Relaxed structures from a DFT study of TaN (Fm-3m); in shear on (110) along [1-10]

They can include metastable forms, forms that only their symmetry keeps from distorting, and reference structures, such as a clean host or a free molecule. Many lattices were held, and may come from another functional.

The crystal (TaN), relaxed in r2SCAN with its shear strain held at 1.4% and its other strains free:
{"group": "C2/m", "cell": {"a": 4.367, "b": 4.395, "c": 3.108, "beta": 134.57}, "sites": [["N", "2b", 0, 0.5, 0], ["Ta", "2a", 0, 0, 0]]}

The crystal (TaN), relaxed in r2SCAN with its shear strain held at 3.5% and its other strains free:
{"group": "C2/m", "cell": {"a": 4.327, "b": 4.392, "c": 3.101, "beta": 133.75}, "sites": [["N", "2b", 0, 0.5, 0], ["Ta", "2a", 0, 0, 0]]}

The crystal (TaN), relaxed in r2SCAN with its shear strain held at 7% and its other strains free:
{"group": "C2/m", "cell": {"a": 4.273, "b": 4.384, "c": 3.082, "beta": 132.09}, "sites": [["N", "2b", 0, 0.5, 0], ["Ta", "2a", 0, 0, 0]]}

The crystal (TaN), relaxed in r2SCAN with its shear strain held at 10.5% and its other strains free:
{"group": "C2/m", "cell": {"a": 4.238, "b": 4.365, "c": 3.075, "beta": 130.43}, "sites": [["N", "2b", 0, 0.5, 0], ["Ta", "2a", 0, 0, 0]]}

The crystal (TaN), relaxed in r2SCAN with its shear strain held at 14% and its other strains free:
{"group": "C2/m", "cell": {"a": 4.226, "b": 4.339, "c": 3.026, "beta": 127.81}, "sites": [["N", "2b", 0, 0.5, 0], ["Ta", "2a", 0, 0, 0]]}

The crystal (TaN), relaxed in r2SCAN with its shear strain held at 12.25% and its other strains free:
{"group": "C2/m", "cell": {"a": 4.227, "b": 4.353, "c": 3.065, "beta": 129.43}, "sites": [["N", "2b", 0, 0.5, 0], ["Ta", "2a", 0, 0, 0]]}

The crystal (TaN), relaxed in r2SCAN with its shear strain held at 17.5% and its other strains free:
{"group": "C2/m", "cell": {"a": 4.283, "b": 4.29, "c": 2.878, "beta": 123.02}, "sites": [["N", "2b", 0, 0.5, 0], ["Ta", "2a", 0, 0, 0]]}

The crystal (TaN), relaxed in r2SCAN with its shear strain held at 12.99% and its other strains free:
{"group": "C2/m", "cell": {"a": 4.224, "b": 4.347, "c": 3.058, "beta": 128.93}, "sites": [["N", "2b", 0, 0.5, 0], ["Ta", "2a", 0, 0, 0]]}

The crystal (TaN), relaxed in PBEsol with its shear strain held at 1.4% and its other strains free:
{"group": "C2/m", "cell": {"a": 4.348, "b": 4.376, "c": 3.095, "beta": 134.58}, "sites": [["N", "2b", 0, 0.5, 0], ["Ta", "2a", 0, 0, 0]]}

The crystal (TaN), relaxed in PBEsol with its shear strain held at 3.5% and its other strains free:
{"group": "C2/m", "cell": {"a": 4.309, "b": 4.372, "c": 3.091, "beta": 133.81}, "sites": [["N", "2b", 0, 0.5, 0], ["Ta", "2a", 0, 0, 0]]}

The crystal (TaN), relaxed in PBEsol with its shear strain held at 7% and its other strains free:
{"group": "C2/m", "cell": {"a": 4.256, "b": 4.363, "c": 3.079, "beta": 132.28}, "sites": [["N", "2b", 0, 0.5, 0], ["Ta", "2a", 0, 0, 0]]}

The crystal (TaN), relaxed in PBEsol with its shear strain held at 10.5% and its other strains free:
{"group": "C2/m", "cell": {"a": 4.22, "b": 4.345, "c": 3.077, "beta": 130.7}, "sites": [["N", "2b", 0, 0.5, 0], ["Ta", "2a", 0, 0, 0]]}

The crystal (TaN), relaxed in PBEsol with its shear strain held at 14% and its other strains free:
{"group": "C2/m", "cell": {"a": 4.198, "b": 4.322, "c": 3.078, "beta": 129.06}, "sites": [["N", "2b", 0, 0.5, 0], ["Ta", "2a", 0, 0, 0]]}

The crystal (TaN), relaxed in PBEsol with its shear strain held at 17.5% and its other strains free:
{"group": "C2/m", "cell": {"a": 4.185, "b": 4.303, "c": 3.056, "beta": 126.93}, "sites": [["N", "2b", 0, 0.5, 0], ["Ta", "2a", 0, 0, 0]]}

The crystal (TaN), relaxed in PBEsol with its shear strain held at 21% and its other strains free:
{"group": "C2/m", "cell": {"a": 4.186, "b": 4.284, "c": 3.016, "beta": 124.41}, "sites": [["N", "2b", 0, 0.5, 0], ["Ta", "2a", 0, 0, 0]]}

The crystal (TaN), relaxed in PBEsol with its shear strain held at 19.25% and its other strains free:
{"group": "C2/m", "cell": {"a": 4.182, "b": 4.294, "c": 3.041, "beta": 125.79}, "sites": [["N", "2b", 0, 0.5, 0], ["Ta", "2a", 0, 0, 0]]}

The crystal (TaN), relaxed in PBEsol with its shear strain held at 16% and its other strains free:
{"group": "C2/m", "cell": {"a": 4.189, "b": 4.311, "c": 3.069, "beta": 127.9}, "sites": [["N", "2b", 0, 0.5, 0], ["Ta", "2a", 0, 0, 0]]}

The crystal (TaN), relaxed in RPBE with its shear strain held at 1.4% and its other strains free:
{"group": "C2/m", "cell": {"a": 4.409, "b": 4.438, "c": 3.138, "beta": 134.57}, "sites": [["N", "2b", 0, 0.5, 0], ["Ta", "2a", 0, 0, 0]]}

The crystal (TaN), relaxed in RPBE with its shear strain held at 3.5% and its other strains free:
{"group": "C2/m", "cell": {"a": 4.369, "b": 4.434, "c": 3.133, "beta": 133.78}, "sites": [["N", "2b", 0, 0.5, 0], ["Ta", "2a", 0, 0, 0]]}

The crystal (TaN), relaxed in RPBE with its shear strain held at 7% and its other strains free:
{"group": "C2/m", "cell": {"a": 4.317, "b": 4.422, "c": 3.123, "beta": 132.26}, "sites": [["N", "2b", 0, 0.5, 0], ["Ta", "2a", 0, 0, 0]]}

The crystal (TaN), relaxed in RPBE with its shear strain held at 10.5% and its other strains free:
{"group": "C2/m", "cell": {"a": 4.282, "b": 4.401, "c": 3.126, "beta": 130.77}, "sites": [["N", "2b", 0, 0.5, 0], ["Ta", "2a", 0, 0, 0]]}

The crystal (TaN), relaxed in RPBE with its shear strain held at 17.5% and its other strains free:
{"group": "C2/m", "cell": {"a": 4.245, "b": 4.358, "c": 3.12, "beta": 127.27}, "sites": [["N", "2b", 0, 0.5, 0], ["Ta", "2a", 0, 0, 0]]}

The crystal (TaN), relaxed in RPBE with its shear strain held at 21% and its other strains free:
{"group": "C2/m", "cell": {"a": 4.245, "b": 4.335, "c": 3.089, "beta": 124.92}, "sites": [["N", "2b", 0, 0.5, 0], ["Ta", "2a", 0, 0, 0]]}

The crystal (TaN), relaxed in RPBE with its shear strain held at 12.25% and its other strains free:
{"group": "C2/m", "cell": {"a": 4.27, "b": 4.389, "c": 3.128, "beta": 129.98}, "sites": [["N", "2b", 0, 0.5, 0], ["Ta", "2a", 0, 0, 0]]}

The crystal (TaN), relaxed in RPBE with its shear strain held at 14% and its other strains free:
{"group": "C2/m", "cell": {"a": 4.26, "b": 4.376, "c": 3.131, "beta": 129.18}, "sites": [["N", "2b", 0, 0.5, 0], ["Ta", "2a", 0, 0, 0]]}
